Relaxed structures from a DFT study of an N dangling bond (backed by three Ga) near the interface of SiO2 on the polar faces of GaN

They can include metastable forms and reference structures, such as a clean host or a free molecule. Learned potentials proposed many of the starting structures, and made any amorphous part.

A reaction's end (Ga79H7N75O73Si33, net moment 1 μB), relaxed in r2SCAN:
267
Lattice="11.4786 0 0 -0.4415 11.4701 0 0.483 -0.349 25.1699" pbc="T T T"
N 2.279 8.867 0.439
N 8.451 7.216 0.512
N 3.208 5.744 0.643
N 4.604 11.106 0.593
N 9.354 4.197 0.694
N 6.222 4.903 0.725
N 0.103 6.489 0.701
N 5.412 8.037 0.676
N 10.688 9.569 0.837
N 7.719 10.369 0.845
N 1.856 0.452 0.864
N 10.305 1.201 0.909
N 7.192 1.932 0.887
N 0.957 3.477 0.874
N 4.071 2.704 1.079
Ga 1.867 7.069 1.242
Ga 4.062 9.354 1.212
Ga 3.704 0.853 1.301
Ga 7.99 5.446 1.258
Ga 4.974 6.223 1.344
Ga 10.241 7.743 1.257
Ga 7.194 8.566 1.328
Ga 1.003 10.085 1.338
Ga 6.753 0.122 1.384
Ga 8.966 2.444 1.435
Ga 2.726 4.022 1.379
Ga 11.087 4.759 1.366
Ga 0.548 1.706 1.523
Ga 5.867 3.191 1.47
Ga 9.445 10.902 1.502
N 8.041 5.504 3.248
N 1.885 7.051 3.23
N 10.237 7.781 3.245
N 4.077 9.323 3.213
N 6.741 0.127 3.342
N 3.664 0.887 3.313
N 2.748 3.991 3.335
N 11.125 4.736 3.322
N 4.968 6.267 3.289
N 7.178 8.545 3.279
N 1.005 10.071 3.293
N 0.569 1.682 3.435
N 8.939 2.446 3.387
N 5.856 3.199 3.405
N 9.405 10.854 3.423
Ga 3.202 5.777 3.931
Ga 0.108 6.531 3.902
Ga 8.492 7.266 3.935
Ga 5.4 8.056 3.914
Ga 2.337 8.817 3.926
Ga 1.901 0.38 3.965
Ga 10.272 1.178 4.032
Ga 7.174 1.91 3.998
Ga 4.068 2.684 3.968
Ga 0.985 3.485 3.986
Ga 9.355 4.249 3.962
Ga 6.295 5.003 3.96
Ga 10.726 9.545 3.953
Ga 7.622 10.323 3.973
Ga 4.532 11.085 3.951
N 1.885 0.382 5.919
N 7.16 1.919 5.936
N 4.064 2.695 5.929
N 0.987 3.467 5.92
N 9.357 4.248 5.912
N 6.29 5.004 5.912
N 3.217 5.764 5.88
N 0.116 6.526 5.874
N 8.493 7.278 5.898
N 5.414 8.051 5.888
N 2.34 8.828 5.888
N 10.735 9.558 5.905
N 7.623 10.325 5.928
N 4.534 11.091 5.918
N 10.272 1.166 5.976
Ga 3.642 0.897 6.548
Ga 8.924 2.455 6.537
Ga 5.842 3.218 6.545
Ga 2.742 3.995 6.546
Ga 11.136 4.734 6.526
Ga 1.897 7.038 6.5
Ga 10.258 7.791 6.537
Ga 9.402 10.82 6.55
Ga 6.743 0.132 6.565
Ga 0.585 1.675 6.561
Ga 8.038 5.511 6.587
Ga 4.972 6.273 6.563
Ga 7.175 8.548 6.568
Ga 4.102 9.312 6.568
Ga 1.006 10.08 6.573
N 1.922 7.041 8.428
N 6.755 0.136 8.524
N 3.636 0.9 8.503
N 0.598 1.666 8.52
N 8.91 2.451 8.465
N 5.834 3.225 8.495
N 2.711 4.007 8.49
N 11.132 4.712 8.47
N 4.98 6.269 8.53
N 10.253 7.794 8.491
N 7.188 8.554 8.535
N 4.119 9.312 8.544
N 9.425 10.807 8.499
N 8.022 5.506 8.553
N 1.008 10.088 8.551
Ga 10.259 1.171 9.015
Ga 0.152 6.517 8.997
Ga 7.153 1.946 9.132
Ga 4.041 2.726 9.063
Ga 9.363 4.218 9.127
Ga 2.327 8.791 9.14
Ga 4.537 11.128 9.126
Ga 1.9 0.394 9.224
Ga 0.969 3.457 9.182
Ga 6.255 4.98 9.236
Ga 3.207 5.768 9.175
Ga 8.501 7.281 9.2
Ga 5.451 8.023 9.206
Ga 10.739 9.54 9.208
Ga 7.664 10.338 9.171
N 10.225 1.181 10.893
N 3.98 2.757 10.949
N 0.22 6.519 10.862
N 7.118 1.953 11.082
N 9.35 4.204 11.066
N 3.22 5.762 11.1
N 2.366 8.795 11.09
N 7.732 10.364 11.12
N 4.528 11.148 11.113
N 0.895 3.427 11.207
N 8.502 7.268 11.179
N 5.478 8.047 11.23
N 1.922 0.403 11.283
N 6.21 4.952 11.25
N 10.786 9.484 11.252
Ga 4.12 9.336 11.485
Ga 11.1 4.84 11.6
Ga 6.792 0.157 11.707
Ga 3.74 1.045 11.74
Ga 0.427 1.571 11.703
Ga 8.915 2.414 11.667
Ga 5.713 3.117 11.729
Ga 10.344 7.591 11.669
Ga 9.531 10.905 11.681
Ga 2.711 3.997 11.796
Ga 8.011 5.446 11.77
Ga 1.888 6.995 11.785
Ga 7.264 8.616 11.895
Ga 1.092 10.032 11.92
Ga 4.908 6.261 11.959
O 10.631 6.039 13.052
O 10.959 0.326 13.186
O 4.879 2.048 13.212
H 2.72 3.941 13.322
H 1.678 6.932 13.295
O 8.94 1.994 13.432
O 6.644 -0.153 13.452
O 8.183 5.304 13.56
O 7.394 8.943 13.69
O 1.492 9.779 13.664
O 4.808 6.348 13.787
Si 9.606 5.578 14.241
Si 9.826 0.932 14.255
Si 7.071 10.365 14.413
Si 4.966 2.431 14.816
O 8.501 11.125 14.752
O 6.074 3.637 14.871
O 3.201 8.086 14.886
Si 2.406 9.495 14.946
O 10.143 4.249 14.964
O 3.551 10.656 14.987
Si 3.952 6.672 15.12
O 3.521 2.927 15.345
O 9.634 6.831 15.268
O 2.828 5.498 15.351
O 10.593 1.684 15.464
O 0.991 3.513 15.689
O 6.107 10.253 15.729
O 5.44 1.211 15.755
Si 10.903 3.209 15.935
Si 2.502 4.03 15.951
O 7.392 5.835 16.034
Si 4.743 11.093 16.002
Si 6.794 4.309 16.162
O 1.551 9.53 16.305
Si 8.537 6.944 16.437
O 4.814 6.794 16.53
O 7.915 3.285 16.707
O 8.199 8.522 16.655
O 10.521 9.856 16.865
O 5.637 4.444 17.297
O 10.364 3.354 17.473
O 2.626 4.101 17.541
Si 0.517 9.578 17.517
Si 9.038 9.644 17.491
O 4.235 10.828 17.515
O 8.138 10.976 17.683
Si 5.294 5.94 17.848
O 9.141 6.472 17.863
Si 8.835 3.202 18.049
O 0.551 8.165 18.331
O 0.941 10.794 18.521
O 6.626 6.436 18.679
O 8.597 1.82 18.834
Si 2.779 4.864 18.94
O 4.087 5.828 18.91
Si 8.036 0.316 18.996
O 9.38 9.181 19.013
Si 4.901 -0.172 19.051
O 6.447 0.272 19.145
O 8.372 4.366 19.089
Si 8.159 5.975 19.059
O 1.495 5.802 19.238
O 4.03 1.167 19.346
Si 1.019 7.3 19.624
Si 1.208 -0.124 20.044
O 2.967 3.665 19.992
O 4.052 10.049 20.031
O 1.637 1.425 20.248
Si 3.128 2.099 20.327
O 2.281 8.061 20.288
O 8.167 11.074 20.343
Si 9.448 10.096 20.358
O 8.621 6.624 20.457
O 10.711 11.097 20.462
O 11.253 7.122 20.667
Si 2.882 9.404 20.965
O 1.704 10.508 21.054
Si 9.79 7.362 21.304
O 9.508 8.949 21.481
O 3.863 2.151 21.766
O 5.468 0.118 22.296
O 3.238 9.004 22.509
O 9.676 6.75 22.829
Si 4.816 1.463 22.863
O 4.98 4.647 23.353
O 2.343 5.215 23.42
O 5.794 8.99 23.362
O 11.071 4.576 23.544
O 1.078 7.677 23.499
O 9.79 2.229 23.609
O 8.35 4.4 23.615
O 6.993 6.596 23.649
O 1.151 1.209 23.74
O 5.939 2.293 23.692
H 2.834 3.245 23.726
O 7.813 -0.217 23.816
O 4.274 7.012 23.812
Si 2.253 8.713 23.789
O 8.363 8.658 23.828
Ga 5.625 10.72 23.757
O 9.933 10.67 23.825
Ga 0.737 5.924 23.901
Si 8.544 7.073 23.942
O 1.527 10.174 23.892
O 3.762 0.803 23.987
Si 9.78 3.769 24.037
Ga 6.572 4.049 23.95
Si 3.794 5.465 24.003
Ga 10.876 0.908 24.105
Si 5.759 7.603 24.071
H 3.259 2.893 24.221
Si 8.466 10.191 24.246
Si 2.287 0.231 24.275
H 7.66 1.541 25.031
H 1.425 3.041 25.026
H 11.13 9.344 24.99

A reaction's end (Ga79H7N75O73Si33, net moment 1 μB), relaxed in r2SCAN:
267
Lattice="11.4786 0 0 -0.4415 11.4701 0 0.483 -0.349 25.1699" pbc="T T T"
N 2.291 8.863 0.438
N 8.456 7.216 0.513
N 4.596 11.121 0.6
N 9.368 4.195 0.698
N 6.236 4.893 0.734
N 3.214 5.739 0.68
N 0.111 6.49 0.709
N 5.41 8.03 0.685
N 10.701 9.573 0.833
N 7.72 10.368 0.847
N 1.881 0.468 0.853
N 10.31 1.199 0.909
N 7.192 1.938 0.898
N 0.983 3.477 0.87
N 4.103 2.722 0.956
Ga 4.067 9.36 1.216
Ga 3.715 0.885 1.347
Ga 8.001 5.445 1.264
Ga 1.875 7.07 1.254
Ga 10.248 7.746 1.258
Ga 7.195 8.563 1.329
Ga 1.019 10.097 1.327
Ga 6.754 0.124 1.386
Ga 8.971 2.443 1.438
Ga 2.753 4 1.408
Ga 11.106 4.755 1.367
Ga 4.985 6.216 1.358
Ga 0.557 1.708 1.514
Ga 5.87 3.196 1.518
Ga 9.45 10.901 1.501
N 1.891 7.052 3.239
N 10.244 7.783 3.246
N 4.083 9.326 3.217
N 6.745 0.129 3.346
N 3.671 0.896 3.329
N 11.135 4.734 3.323
N 8.049 5.504 3.253
N 4.976 6.264 3.301
N 7.183 8.545 3.281
N 1.014 10.076 3.286
N 0.576 1.683 3.43
N 8.945 2.446 3.39
N 5.86 3.2 3.432
N 2.759 3.985 3.352
N 9.411 10.854 3.423
Ga 3.208 5.775 3.94
Ga 0.113 6.531 3.904
Ga 8.499 7.268 3.937
Ga 5.405 8.056 3.919
Ga 2.342 8.82 3.928
Ga 1.907 0.382 3.97
Ga 10.28 1.178 4.031
Ga 7.182 1.909 4.009
Ga 4.074 2.688 3.994
Ga 0.994 3.484 3.992
Ga 9.365 4.249 3.965
Ga 6.305 5.005 3.976
Ga 10.734 9.547 3.951
Ga 7.628 10.323 3.974
Ga 4.537 11.087 3.96
N 1.89 0.383 5.923
N 7.167 1.918 5.946
N 4.07 2.696 5.948
N 0.992 3.466 5.926
N 9.363 4.248 5.916
N 6.297 5.006 5.924
N 3.222 5.765 5.888
N 0.121 6.526 5.877
N 8.499 7.279 5.901
N 5.419 8.052 5.893
N 2.345 8.83 5.891
N 10.741 9.559 5.904
N 7.629 10.326 5.93
N 4.539 11.092 5.925
N 10.279 1.166 5.976
Ga 8.931 2.455 6.541
Ga 11.142 4.734 6.53
Ga 1.902 7.039 6.503
Ga 10.264 7.792 6.538
Ga 9.408 10.821 6.55
Ga 6.749 0.131 6.571
Ga 3.647 0.896 6.557
Ga 0.59 1.676 6.567
Ga 5.85 3.219 6.554
Ga 2.745 3.997 6.555
Ga 8.046 5.512 6.592
Ga 4.976 6.274 6.57
Ga 7.181 8.549 6.571
Ga 4.106 9.312 6.572
Ga 1.01 10.081 6.576
N 1.926 7.043 8.432
N 6.76 0.136 8.529
N 3.64 0.899 8.51
N 0.603 1.666 8.525
N 8.916 2.451 8.469
N 5.839 3.226 8.503
N 2.714 4.008 8.497
N 11.137 4.713 8.475
N 4.984 6.27 8.535
N 10.258 7.795 8.493
N 7.192 8.554 8.537
N 4.123 9.313 8.548
N 9.43 10.808 8.5
N 8.028 5.507 8.557
N 1.012 10.089 8.555
Ga 10.264 1.171 9.019
Ga 0.156 6.518 9.001
Ga 7.159 1.946 9.135
Ga 4.045 2.726 9.066
Ga 9.368 4.218 9.132
Ga 2.331 8.792 9.144
Ga 4.541 11.129 9.13
Ga 1.903 0.394 9.23
Ga 0.972 3.458 9.187
Ga 6.259 4.982 9.24
Ga 3.21 5.77 9.179
Ga 8.507 7.281 9.201
Ga 5.456 8.024 9.209
Ga 10.743 9.54 9.21
Ga 7.669 10.338 9.172
N 10.229 1.182 10.897
N 0.223 6.519 10.866
N 3.983 2.757 10.951
N 7.121 1.954 11.085
N 9.353 4.203 11.071
N 3.223 5.763 11.104
N 2.37 8.796 11.094
N 7.736 10.364 11.121
N 4.532 11.148 11.115
N 0.898 3.428 11.212
N 8.506 7.268 11.18
N 5.482 8.048 11.232
N 1.925 0.404 11.288
N 6.213 4.953 11.254
N 10.788 9.484 11.252
Ga 4.124 9.337 11.487
Ga 11.103 4.84 11.605
Ga 6.796 0.157 11.707
Ga 3.744 1.045 11.744
Ga 0.43 1.571 11.708
Ga 8.918 2.414 11.67
Ga 5.716 3.117 11.73
Ga 10.347 7.592 11.672
Ga 9.535 10.905 11.683
Ga 2.715 3.997 11.797
Ga 8.014 5.447 11.771
Ga 1.891 6.996 11.789
Ga 7.268 8.616 11.893
Ga 1.093 10.032 11.921
Ga 4.911 6.263 11.96
O 10.631 6.039 13.057
O 10.961 0.325 13.19
O 4.88 2.043 13.211
H 2.727 3.939 13.322
H 1.678 6.932 13.298
O 6.647 -0.158 13.45
O 8.938 1.991 13.435
O 8.18 5.306 13.562
O 7.402 8.938 13.688
O 1.475 9.772 13.667
O 4.808 6.361 13.787
Si 9.604 5.578 14.243
Si 9.825 0.928 14.258
Si 7.075 10.359 14.409
Si 4.962 2.426 14.815
O 8.502 11.12 14.754
O 6.065 3.636 14.872
O 3.185 8.083 14.895
Si 2.396 9.495 14.945
O 10.137 4.247 14.964
O 3.549 10.65 14.966
Si 3.944 6.672 15.118
O 3.514 2.918 15.34
O 2.824 5.492 15.33
O 9.63 6.828 15.273
O 10.587 1.68 15.47
O 5.436 1.203 15.75
O 0.984 3.509 15.682
O 6.105 10.242 15.719
Si 10.897 3.207 15.935
Si 2.496 4.028 15.936
O 7.382 5.837 16.034
Si 4.741 11.084 15.985
Si 6.785 4.31 16.163
O 1.546 9.548 16.307
Si 8.529 6.944 16.439
O 4.801 6.789 16.531
O 7.908 3.288 16.704
O 8.192 8.521 16.654
O 10.509 9.864 16.857
O 5.629 4.442 17.299
O 10.357 3.354 17.474
O 2.623 4.112 17.523
Si 0.503 9.583 17.511
Si 9.028 9.647 17.487
O 4.232 10.806 17.495
O 8.121 10.975 17.678
Si 5.282 5.937 17.85
O 9.129 6.472 17.866
Si 8.826 3.202 18.048
O 0.532 8.164 18.314
O 0.922 10.79 18.529
O 6.613 6.433 18.682
O 8.583 1.818 18.829
Si 2.76 4.869 18.925
O 4.073 5.827 18.911
Si 4.883 -0.178 19.026
Si 8.017 0.315 18.99
O 9.376 9.189 19.009
O 6.426 0.276 19.137
O 8.361 4.363 19.089
Si 8.146 5.973 19.06
O 1.473 5.805 19.219
O 3.998 1.16 19.289
Si 1.001 7.302 19.608
O 2.93 3.662 19.968
O 4.033 10.049 20.012
Si 1.195 -0.132 20.052
O 1.632 1.415 20.255
Si 3.119 2.098 20.287
O 2.268 8.058 20.266
O 8.151 11.075 20.337
Si 9.434 10.1 20.358
O 8.608 6.621 20.458
O 10.698 11.098 20.475
O 11.239 7.131 20.659
Si 2.873 9.394 20.953
O 1.692 10.495 21.058
Si 9.777 7.364 21.301
O 9.487 8.95 21.478
O 3.916 2.164 21.691
O 5.431 0.061 22.287
O 3.242 8.973 22.488
Si 4.835 1.454 22.795
O 9.671 6.754 22.827
O 4.963 4.568 23.419
O 5.763 8.975 23.388
O 11.072 4.581 23.541
O 2.338 5.149 23.467
O 1.1 7.665 23.501
O 9.788 2.228 23.614
O 5.995 2.265 23.593
O 8.364 4.407 23.619
O 1.14 1.201 23.734
O 6.986 6.581 23.654
O 7.801 -0.228 23.814
O 4.275 6.96 23.809
Si 2.273 8.709 23.784
O 8.342 8.651 23.83
Ga 5.613 10.711 23.766
O 9.924 10.663 23.825
O 3.74 0.9 23.933
H 2.969 3.195 23.876
Ga 0.743 5.917 23.914
Si 8.538 7.066 23.943
O 1.579 10.185 23.887
Si 9.791 3.767 24.042
Ga 6.599 4.024 23.953
Si 3.789 5.417 24.048
Ga 10.871 0.901 24.106
Si 5.747 7.58 24.082
Si 8.457 10.184 24.247
Si 2.305 0.255 24.262
H 7.652 1.553 25.042
H 1.475 3.055 25.016
H 11.134 9.347 24.986
H 4.68 2.396 25.111

A reaction's end (Ga79H7N75O73Si33, net moment 1 μB), relaxed in r2SCAN:
267
Lattice="11.4786 0 0 -0.4415 11.4701 0 0.483 -0.349 25.1699" pbc="T T T"
N 2.298 8.854 0.439
N 8.453 7.207 0.508
N 4.587 11.108 0.612
N 9.37 4.187 0.703
N 6.241 4.894 0.741
N 3.215 5.736 0.699
N 0.112 6.489 0.714
N 5.407 8.015 0.685
N 0.989 3.469 0.836
N 10.699 9.567 0.819
N 7.71 10.36 0.835
N 1.859 0.455 0.87
N 10.303 1.193 0.902
N 7.197 1.92 0.885
N 4.089 2.704 1.115
Ga 4.066 9.344 1.225
Ga 3.7 0.86 1.335
Ga 8.007 5.441 1.268
Ga 1.874 7.067 1.26
Ga 10.245 7.74 1.253
Ga 7.193 8.552 1.323
Ga 1.015 10.084 1.325
Ga 6.75 0.115 1.389
Ga 8.969 2.435 1.436
Ga 2.737 4.007 1.403
Ga 11.111 4.748 1.356
Ga 4.987 6.206 1.368
Ga 0.546 1.709 1.511
Ga 5.886 3.186 1.486
Ga 9.444 10.893 1.488
N 1.889 7.047 3.244
N 10.24 7.777 3.242
N 4.083 9.314 3.223
N 6.743 0.12 3.346
N 3.665 0.878 3.335
N 11.136 4.725 3.315
N 8.049 5.497 3.255
N 4.976 6.257 3.308
N 7.181 8.537 3.276
N 1.009 10.066 3.284
N 0.57 1.679 3.426
N 8.942 2.438 3.388
N 5.863 3.191 3.418
N 2.751 3.981 3.353
N 9.408 10.846 3.413
Ga 3.206 5.771 3.941
Ga 0.111 6.524 3.901
Ga 8.497 7.262 3.936
Ga 5.406 8.048 3.922
Ga 2.339 8.814 3.932
Ga 10.73 9.539 3.948
Ga 1.898 0.374 3.966
Ga 10.275 1.169 4.027
Ga 7.18 1.9 4.005
Ga 4.074 2.677 3.982
Ga 0.988 3.476 3.994
Ga 9.365 4.241 3.961
Ga 6.305 4.996 3.972
Ga 7.627 10.314 3.972
Ga 4.536 11.076 3.962
N 1.885 0.376 5.92
N 7.165 1.911 5.942
N 4.069 2.69 5.939
N 0.989 3.459 5.926
N 9.363 4.241 5.913
N 6.296 4.997 5.922
N 3.221 5.758 5.889
N 0.118 6.519 5.875
N 8.496 7.273 5.9
N 5.418 8.045 5.895
N 2.342 8.824 5.894
N 10.738 9.553 5.902
N 7.627 10.319 5.927
N 4.538 11.084 5.926
N 10.276 1.159 5.973
Ga 8.93 2.449 6.538
Ga 11.14 4.728 6.53
Ga 1.899 7.033 6.503
Ga 10.262 7.786 6.537
Ga 9.406 10.814 6.55
Ga 6.748 0.124 6.57
Ga 3.644 0.89 6.552
Ga 0.586 1.669 6.566
Ga 5.847 3.212 6.552
Ga 2.744 3.989 6.552
Ga 8.045 5.505 6.59
Ga 4.976 6.266 6.569
Ga 7.18 8.542 6.572
Ga 4.105 9.305 6.574
Ga 1.007 10.075 6.576
N 1.924 7.037 8.431
N 6.758 0.13 8.527
N 3.638 0.894 8.506
N 0.6 1.661 8.523
N 8.914 2.446 8.466
N 5.838 3.22 8.501
N 2.713 4.002 8.495
N 11.135 4.707 8.474
N 4.983 6.265 8.534
N 10.256 7.79 8.492
N 7.191 8.549 8.538
N 4.121 9.307 8.549
N 9.428 10.802 8.5
N 8.026 5.501 8.556
N 1.01 10.083 8.554
Ga 10.262 1.166 9.018
Ga 0.154 6.513 9
Ga 7.157 1.94 9.134
Ga 4.044 2.72 9.065
Ga 9.366 4.213 9.13
Ga 2.329 8.786 9.144
Ga 4.539 11.124 9.129
Ga 1.902 0.389 9.228
Ga 0.971 3.452 9.185
Ga 6.258 4.976 9.239
Ga 3.209 5.764 9.178
Ga 8.505 7.276 9.201
Ga 5.454 8.018 9.21
Ga 10.742 9.535 9.211
Ga 7.667 10.333 9.174
N 10.227 1.177 10.896
N 3.982 2.753 10.95
N 0.222 6.515 10.864
N 7.12 1.949 11.083
N 9.351 4.2 11.07
N 3.222 5.759 11.102
N 2.368 8.791 11.092
N 7.735 10.36 11.123
N 4.53 11.144 11.114
N 0.896 3.424 11.21
N 8.504 7.264 11.18
N 5.48 8.044 11.233
N 1.924 0.4 11.286
N 6.212 4.949 11.253
N 10.788 9.48 11.254
Ga 4.122 9.333 11.487
Ga 11.101 4.837 11.603
Ga 6.795 0.153 11.709
Ga 3.743 1.041 11.742
Ga 0.429 1.567 11.707
Ga 8.917 2.41 11.669
Ga 5.715 3.113 11.729
Ga 10.346 7.588 11.672
Ga 9.533 10.901 11.684
Ga 2.713 3.993 11.796
Ga 8.012 5.443 11.771
Ga 1.889 6.992 11.788
Ga 7.266 8.612 11.897
Ga 1.094 10.028 11.921
Ga 4.91 6.259 11.961
O 10.63 6.04 13.053
O 10.96 0.324 13.19
O 4.884 2.043 13.21
H 2.725 3.938 13.321
H 1.677 6.931 13.297
O 8.937 1.988 13.434
O 6.644 -0.162 13.452
O 8.18 5.307 13.562
O 7.396 8.937 13.693
O 1.491 9.781 13.665
O 4.804 6.355 13.788
Si 9.604 5.578 14.242
Si 9.825 0.928 14.258
Si 7.072 10.359 14.415
Si 4.967 2.43 14.812
O 8.501 11.119 14.753
O 6.067 3.642 14.868
O 3.189 8.084 14.895
Si 2.404 9.499 14.949
O 10.142 4.246 14.957
O 3.555 10.654 14.984
Si 3.943 6.671 15.121
O 3.516 2.918 15.332
O 2.823 5.492 15.341
O 9.634 6.829 15.271
O 10.587 1.681 15.469
O 0.986 3.509 15.684
O 6.108 10.25 15.729
O 5.445 1.212 15.75
Si 10.898 3.208 15.933
Si 2.499 4.023 15.939
O 7.386 5.84 16.032
Si 4.746 11.095 15.999
Si 6.789 4.312 16.16
O 1.55 9.549 16.307
Si 8.533 6.947 16.437
O 4.802 6.789 16.533
O 7.912 3.286 16.698
O 8.201 8.526 16.654
O 10.516 9.875 16.858
O 5.635 4.443 17.297
O 10.357 3.362 17.47
O 2.635 4.089 17.527
Si 0.508 9.588 17.513
Si 9.036 9.652 17.489
O 4.237 10.837 17.513
O 8.128 10.977 17.683
Si 5.282 5.936 17.851
O 9.132 6.474 17.865
Si 8.827 3.205 18.046
O 0.526 8.161 18.304
O 0.933 10.792 18.533
O 6.612 6.44 18.681
O 8.592 1.822 18.829
Si 2.763 4.854 18.927
O 4.073 5.815 18.911
Si 8.034 0.318 18.997
O 9.387 9.192 19.01
Si 4.899 -0.169 19.052
O 8.347 4.366 19.079
Si 8.145 5.976 19.056
O 6.445 0.272 19.161
O 1.469 5.79 19.198
O 4.032 1.169 19.355
Si 1.006 7.292 19.59
O 2.926 3.658 19.982
O 4.058 10.042 20.022
Si 1.217 -0.145 20.066
O 2.293 8.037 20.22
O 1.665 1.393 20.301
Si 3.14 2.104 20.345
H 11.148 3.845 20.269
O 8.173 11.08 20.343
Si 9.452 10.1 20.361
O 8.615 6.622 20.453
O 10.716 11.096 20.483
O 11.253 7.129 20.654
H 10.815 3.519 20.847
Si 2.891 9.362 20.936
O 1.698 10.447 21.053
Si 9.788 7.359 21.296
O 9.5 8.946 21.478
O 3.917 2.215 21.756
O 5.236 0.068 22.434
O 3.259 8.894 22.453
O 9.673 6.748 22.819
Si 4.801 1.538 22.917
O 5.738 8.962 23.403
O 4.924 4.486 23.469
O 2.323 5.065 23.538
O 1.114 7.678 23.52
O 9.782 2.236 23.607
O 6.083 2.252 23.613
O 8.369 4.433 23.637
O 11.069 4.593 23.557
O 6.974 6.563 23.647
O 1.117 1.183 23.726
O 7.78 -0.256 23.782
O 4.277 6.917 23.803
O 8.329 8.628 23.824
Si 2.309 8.709 23.773
Ga 5.589 10.698 23.795
O 9.906 10.654 23.818
Ga 0.76 5.918 23.919
Si 8.532 7.04 23.933
O 1.727 10.235 23.857
Si 9.791 3.774 24.048
Ga 6.6 4.02 23.967
Ga 10.851 0.894 24.097
O 3.685 1.161 24.101
Si 3.777 5.385 24.068
Si 5.738 7.561 24.082
Si 8.439 10.165 24.231
Si 2.319 0.309 24.287
H 7.65 1.538 25.028
H 1.472 3.058 24.983
H 11.129 9.333 24.972
